Relaxed crystal structures

Ag2MnI4 (I-42m), relaxed in r2SCAN+U+rVV10:
{"group": "I-42m", "cell": {"a": 6.393, "c": 12.348}, "sites": [["Ag", "4d", 0, 0.5, 0.25], ["Mn", "2a", 0, 0, 0], ["I", "8i", 0.259, 0.259, 0.1135]]}

MnNbI6 (P312), relaxed in r2SCAN+U+rVV10:
{"group": "P312", "cell": {"a": 7.103, "c": 6.685}, "sites": [["Nb", "1e", "2/3", "1/3", 0], ["Mn", "1c", "1/3", "2/3", 0], ["I", "6l", 0.3476, 0.0091, 0.244]]}

MnTiI4 (P-3m1), relaxed in r2SCAN+U+rVV10:
{"group": "P-3m1", "cell": {"a": 4.165, "c": 13.643}, "sites": [["Mn", "1a", 0, 0, 0], ["Ti", "1b", 0, 0, 0.5], ["I", "2d", "1/3", "2/3", 0.1216], ["I", "2d", "1/3", "2/3", 0.6225]]}

MnTcI6 (P312), relaxed in r2SCAN+U+rVV10:
{"group": "P312", "cell": {"a": 7.039, "c": 6.715}, "sites": [["Tc", "1e", "2/3", "1/3", 0], ["Mn", "1c", "1/3", "2/3", 0], ["I", "6l", 0.3529, 0.0155, 0.2384]]}
